Relaxed structures from a DFT study of these cases:
- Ag on Ni's site in NiSi (Pnma)
- Ag on Si's site in NiSi (Pnma)

They can include metastable forms and reference structures, such as a clean host or a free molecule. Learned potentials proposed many of the starting structures, and made any amorphous part.

A periodic cell (AgNi95Si96), relaxed in r2SCAN:
192
Lattice="-10.2237 10.0283 0 10.2237 10.0283 0 0 -10.0283 -11.1466" pbc="T T T"
Si 0.898 -5.854 -10.679
Si -4.199 -2.507 -10.683
Si 0.901 -2.507 -10.678
Si -9.308 0.835 -10.683
Si -4.199 0.835 -10.684
Si 0.898 0.84 -10.679
Si 6.037 0.838 -10.68
Si -4.186 4.176 -10.68
Si 0.916 4.179 -10.683
Si 6.025 4.179 -10.684
Si 0.915 7.521 -10.683
Si 6.118 -2.507 -10.528
Ni -2.597 -4.179 -10.093
Ni 2.478 -4.185 -10.059
Ni -7.707 -0.834 -10.094
Ni -2.597 -0.835 -10.093
Ni 2.478 -0.829 -10.059
Ni 7.648 -0.808 -10.084
Ni -7.708 2.506 -10.094
Ni -2.593 2.502 -10.093
Ni 2.516 2.509 -10.094
Ni 7.631 2.512 -10.093
Ni -2.576 5.822 -10.084
Ni 2.517 5.848 -10.094
Ni -0.039 -7.523 -9.411
Ni -0.047 -4.179 -9.407
Ni -5.151 -0.834 -9.414
Ni -0.047 -0.835 -9.407
Ni 5.07 -0.819 -9.384
Ni -5.151 2.508 -9.416
Ni -0.039 2.509 -9.411
Ni 5.073 2.506 -9.416
Ni -5.153 5.833 -9.384
Ni -0.036 5.85 -9.413
Ni 5.072 5.849 -9.414
Ni -0.036 9.193 -9.413
Si -1.642 -5.85 -8.823
Si -1.645 -2.507 -8.824
Si 3.459 -2.507 -8.812
Si -6.755 0.837 -8.826
Si -1.642 0.836 -8.823
Si 3.462 0.846 -8.808
Si 8.587 0.848 -8.814
Si -6.761 4.168 -8.808
Si -1.637 4.167 -8.814
Si 3.469 4.177 -8.826
Si -1.638 7.521 -8.825
Si 3.47 7.521 -8.829
Si 1.63 -4.181 -7.874
Si -3.471 -0.835 -7.896
Si 1.63 -0.833 -7.874
Si -8.582 2.508 -7.898
Si -3.469 2.507 -7.899
Si 1.642 2.506 -7.898
Si 6.754 2.507 -7.899
Si -3.462 5.844 -7.884
Si 1.643 5.849 -7.897
Si 6.752 5.85 -7.896
Si -3.462 9.199 -7.884
Si 1.643 9.193 -7.897
Ni 0.038 -5.857 -7.305
Ni 0.037 -2.507 -7.306
Ni -5.071 0.842 -7.317
Ni 0.038 0.842 -7.305
Ni 5.151 0.838 -7.302
Ni -5.072 4.176 -7.302
Ni 0.042 4.178 -7.308
Ni 5.152 4.172 -7.317
Ni -5.073 7.521 -7.307
Ni 0.041 7.521 -7.307
Ni 5.148 7.521 -7.311
Ni 0.042 10.865 -7.308
Ni -2.514 -2.507 -6.63
Ni 2.596 -2.507 -6.618
Ni -2.513 0.838 -6.631
Ni 2.594 0.84 -6.619
Ni -7.629 4.174 -6.619
Ni -2.515 4.174 -6.622
Ni 2.593 4.171 -6.632
Ni 7.711 4.176 -6.631
Ni -2.515 7.521 -6.627
Ni 2.594 7.521 -6.629
Ni -2.515 10.869 -6.622
Ni 2.593 10.872 -6.632
Si 4.197 5.841 -6.052
Si 4.197 9.201 -6.052
Si -0.905 -4.181 -6.045
Si -0.905 -0.834 -6.045
Si 4.198 -0.835 -6.036
Si -6.025 2.507 -6.037
Si -0.915 2.508 -6.038
Si 4.198 2.508 -6.037
Si -6.026 5.849 -6.036
Si -0.915 5.85 -6.04
Si -0.915 9.193 -6.04
Si -0.915 12.534 -6.038
Si 0.916 -2.507 -5.109
Si -4.194 0.847 -5.125
Si 0.914 0.837 -5.107
Si -4.2 4.179 -5.108
Si 0.901 4.17 -5.12
Si 6.029 4.168 -5.125
Si -4.197 7.521 -5.109
Si 0.916 7.521 -5.114
Si 6.028 7.521 -5.122
Si -4.2 10.863 -5.108
Si 0.901 10.872 -5.12
Si 0.914 14.205 -5.107
Ni -2.584 -0.828 -4.541
Ni 2.519 -0.834 -4.518
Ni -2.595 2.516 -4.522
Ni 2.518 2.508 -4.519
Ni -7.705 5.848 -4.518
Ni 2.501 5.803 -4.548
Ni 7.64 5.842 -4.541
Ni -2.596 5.85 -4.521
Ni -2.596 9.192 -4.521
Ni 2.501 9.24 -4.548
Ni -2.595 12.527 -4.522
Ni 2.518 12.534 -4.519
Ni 5.08 5.83 -3.873
Ni 5.08 9.213 -3.873
Ni -0.033 -0.839 -3.843
Ni -5.15 2.505 -3.84
Ni -0.039 2.512 -3.841
Ni 5.074 2.51 -3.84
Ni -5.151 5.851 -3.84
Ni -0.043 5.853 -3.844
Ni -5.151 9.191 -3.84
Ni -0.043 9.19 -3.844
Ni -0.039 12.53 -3.841
Ni -0.033 15.881 -3.843
Si 3.354 7.521 -3.38
Si 3.472 0.837 -3.252
Si -1.616 0.856 -3.267
Si -6.752 4.177 -3.252
Si -1.642 4.184 -3.25
Si -1.644 7.521 -3.251
Si 8.581 7.521 -3.256
Si -1.642 10.859 -3.25
Si -1.616 14.186 -3.267
Si 3.473 4.174 -3.244
Si -6.754 7.521 -3.25
Si 3.473 10.868 -3.244
Si 6.847 5.762 -2.377
Si 6.847 9.28 -2.377
Si -3.474 2.513 -2.325
Si 1.638 2.501 -2.329
Si 1.64 5.843 -2.327
Si -3.472 5.85 -2.323
Si -8.579 9.193 -2.322
Si -3.472 9.192 -2.323
Si 1.64 9.199 -2.327
Si -3.474 12.53 -2.325
Si 1.638 12.541 -2.329
Si 1.644 15.878 -2.322
Ag 5.146 7.521 -1.766
Ni 0.046 0.837 -1.733
Ni -5.074 4.18 -1.734
Ni 0.036 4.183 -1.734
Ni 5.156 4.196 -1.731
Ni -5.073 7.521 -1.734
Ni 0.035 7.521 -1.732
Ni 5.156 10.846 -1.731
Ni -5.074 10.862 -1.734
Ni 0.036 10.859 -1.734
Ni 0.046 14.206 -1.733
Ni 0.041 17.55 -1.735
Ni -2.518 4.177 -1.054
Ni -7.629 7.521 -1.053
Ni -2.518 7.521 -1.054
Ni 2.576 7.521 -1.051
Ni 7.715 7.521 -1.055
Ni -7.627 10.867 -1.054
Ni -2.518 10.865 -1.054
Ni 2.597 14.203 -1.054
Ni 2.575 4.161 -1.05
Ni 2.575 10.882 -1.05
Ni 7.724 10.894 -1.046
Ni -2.5 14.177 -1.046
Si -0.905 2.513 -0.461
Si -6.027 5.851 -0.464
Si -0.919 5.851 -0.463
Si -6.027 9.192 -0.464
Si -0.919 9.191 -0.463
Si 9.314 9.195 -0.466
Si -6.023 12.537 -0.466
Si -0.905 12.53 -0.461
Si 4.201 12.533 -0.466
Si -0.91 15.876 -0.466
Si 4.138 5.749 -0.368
Si 4.138 9.293 -0.368

A periodic cell (AgNi96Si95), relaxed in r2SCAN:
192
Lattice="-10.2237 10.0283 0 10.2237 10.0283 0 0 -10.0283 -11.1466" pbc="T T T"
Si 0.909 -5.858 -10.677
Si -4.194 -2.507 -10.675
Si 0.921 -2.507 -10.683
Si 6.026 -2.507 -10.705
Si -9.312 0.83 -10.674
Si -4.193 0.839 -10.684
Si 0.909 0.844 -10.677
Si 6.018 0.845 -10.676
Si -4.205 4.169 -10.676
Si 0.911 4.184 -10.674
Si 6.031 4.175 -10.684
Si 0.901 7.521 -10.709
Ni -2.592 -4.183 -10.106
Ni 2.522 -4.182 -10.1
Ni -7.715 -0.839 -10.103
Ni -2.592 -0.831 -10.106
Ni 2.522 -0.832 -10.1
Ni 7.622 -0.836 -10.097
Ni -7.714 2.498 -10.084
Ni -2.596 2.506 -10.089
Ni 2.51 2.516 -10.084
Ni 7.628 2.508 -10.089
Ni -2.602 5.851 -10.097
Ni 2.508 5.853 -10.103
Ni -0.04 -7.526 -9.408
Ni -0.031 -4.184 -9.421
Ni -5.151 -0.825 -9.428
Ni -0.031 -0.831 -9.421
Ni 5.075 -0.84 -9.42
Ni -5.154 2.497 -9.403
Ni -0.04 2.512 -9.408
Ni 5.07 2.517 -9.403
Ni 5.072 5.839 -9.428
Ni -5.149 5.854 -9.42
Ni -0.047 5.86 -9.419
Ni -0.047 9.183 -9.419
Si -1.612 -2.507 -8.864
Si -1.644 -5.845 -8.824
Si 3.477 -2.507 -8.836
Si -6.759 0.824 -8.82
Si -1.644 0.831 -8.824
Si 3.475 0.838 -8.828
Si 8.579 0.834 -8.827
Si -6.748 4.176 -8.828
Si -1.645 4.18 -8.827
Si 3.465 4.19 -8.82
Si -1.65 7.521 -8.825
Si 3.451 7.521 -8.846
Si 1.652 -4.184 -7.904
Si -3.482 -0.864 -7.891
Si 1.652 -0.83 -7.904
Si -8.579 2.496 -7.89
Si -3.471 2.496 -7.895
Si 1.645 2.518 -7.89
Si 6.752 2.518 -7.895
Si -3.473 5.848 -7.898
Si 1.636 5.856 -7.901
Si 6.742 5.879 -7.891
Si -3.473 9.194 -7.898
Si 1.636 9.187 -7.901
Ni 5.1 7.521 -7.392
Ni 0.051 -5.857 -7.318
Ni 0.08 -2.507 -7.32
Ni -5.075 0.825 -7.312
Ni 0.051 0.843 -7.318
Ni 5.153 0.84 -7.307
Ni -5.071 4.174 -7.307
Ni 0.035 4.184 -7.309
Ni 5.148 4.19 -7.312
Ni -5.072 7.521 -7.307
Ni 0.034 7.521 -7.306
Ni 0.035 10.859 -7.309
Ni -2.402 -2.507 -6.747
Ni 2.605 -2.507 -6.635
Ni -2.51 0.831 -6.641
Ni 2.603 0.838 -6.632
Ni -7.62 4.176 -6.632
Ni -2.521 4.171 -6.629
Ni 2.599 4.196 -6.626
Ni 7.714 4.183 -6.641
Ni -2.52 7.521 -6.628
Ni 2.593 7.521 -6.628
Ni 2.599 10.847 -6.626
Ni -2.521 10.871 -6.629
Si -0.895 -4.18 -6.053
Si -0.895 -0.834 -6.053
Si 4.203 -0.832 -6.04
Si -6.026 2.496 -6.042
Si -0.91 2.506 -6.042
Si 4.198 2.518 -6.042
Si -6.021 5.846 -6.04
Si -0.92 5.849 -6.038
Si 4.227 5.876 -5.998
Si -0.92 9.193 -6.038
Si 4.227 9.166 -5.998
Si -0.91 12.537 -6.042
Si 0.933 -2.507 -5.112
Si -4.201 0.801 -5.123
Si 0.914 0.834 -5.121
Si -4.198 4.162 -5.107
Si 0.916 4.179 -5.116
Si 6.023 4.213 -5.123
Si -4.196 7.521 -5.108
Si 0.916 7.521 -5.108
Si -4.198 10.881 -5.107
Si 0.916 10.863 -5.116
Si 0.914 14.209 -5.121
Ag 6.06 7.521 -4.988
Ni 2.526 -0.83 -4.521
Ni -2.5 -0.679 -4.496
Ni -2.593 2.493 -4.521
Ni 2.512 2.49 -4.527
Ni 7.724 5.693 -4.496
Ni -7.698 5.844 -4.521
Ni -2.597 5.843 -4.519
Ni 2.492 5.838 -4.513
Ni -2.597 9.199 -4.519
Ni 2.492 9.204 -4.513
Ni -2.593 12.55 -4.521
Ni 2.512 12.552 -4.527
Ni -0.012 -0.838 -3.849
Ni -5.15 2.484 -3.844
Ni -0.033 2.511 -3.843
Ni 5.074 2.531 -3.844
Ni -5.148 5.844 -3.842
Ni -0.042 5.847 -3.84
Ni -5.148 9.198 -3.842
Ni -0.042 9.195 -3.84
Ni -0.033 12.531 -3.843
Ni -0.012 15.88 -3.849
Ni 4.946 5.667 -3.731
Ni 4.946 9.375 -3.731
Si -1.641 4.17 -3.253
Si -6.745 7.521 -3.252
Si -1.642 7.521 -3.255
Si 3.492 7.521 -3.277
Si 8.535 7.521 -3.347
Si -1.641 10.872 -3.253
Si 3.477 0.839 -3.249
Si -1.609 0.874 -3.206
Si 3.413 4.126 -3.214
Si -6.747 4.175 -3.249
Si 3.413 10.917 -3.214
Si -1.609 14.169 -3.206
Si 6.735 5.824 -2.369
Si 6.735 9.218 -2.369
Si -3.467 2.503 -2.32
Si 1.634 2.493 -2.314
Si -3.47 5.847 -2.323
Si 1.638 5.853 -2.317
Si -8.582 9.181 -2.325
Si -3.47 9.196 -2.323
Si 1.638 9.189 -2.317
Si -3.467 12.54 -2.32
Si 1.634 12.549 -2.314
Si 1.642 15.89 -2.325
Ni 0.005 17.55 -1.764
Ni 0.053 0.833 -1.717
Ni 5.137 4.132 -1.696
Ni -5.071 4.172 -1.735
Ni 0.037 4.173 -1.73
Ni -5.066 7.521 -1.733
Ni 0.036 7.521 -1.732
Ni 5.148 7.521 -1.749
Ni -5.071 10.871 -1.735
Ni 0.037 10.87 -1.73
Ni 5.137 10.911 -1.696
Ni 0.053 14.21 -1.717
Ni -2.516 4.178 -1.057
Ni -7.625 7.521 -1.057
Ni -2.52 7.521 -1.058
Ni 2.597 7.521 -1.056
Ni 7.689 7.521 -1.096
Ni -7.631 10.85 -1.051
Ni -2.516 10.865 -1.057
Ni 2.592 14.221 -1.051
Ni 2.583 4.169 -1.039
Ni 2.583 10.873 -1.039
Ni 7.707 10.862 -1.038
Ni -2.517 14.208 -1.038
Si -0.916 2.505 -0.455
Si -6.022 5.848 -0.465
Si -0.911 5.848 -0.468
Si 4.199 5.844 -0.479
Si -6.022 9.194 -0.465
Si -0.911 9.195 -0.468
Si 4.199 9.199 -0.479
Si 9.295 9.18 -0.475
Si -0.916 12.537 -0.455
Si -0.929 15.89 -0.475
Si -6.037 12.515 -0.442
Si 4.187 12.556 -0.442
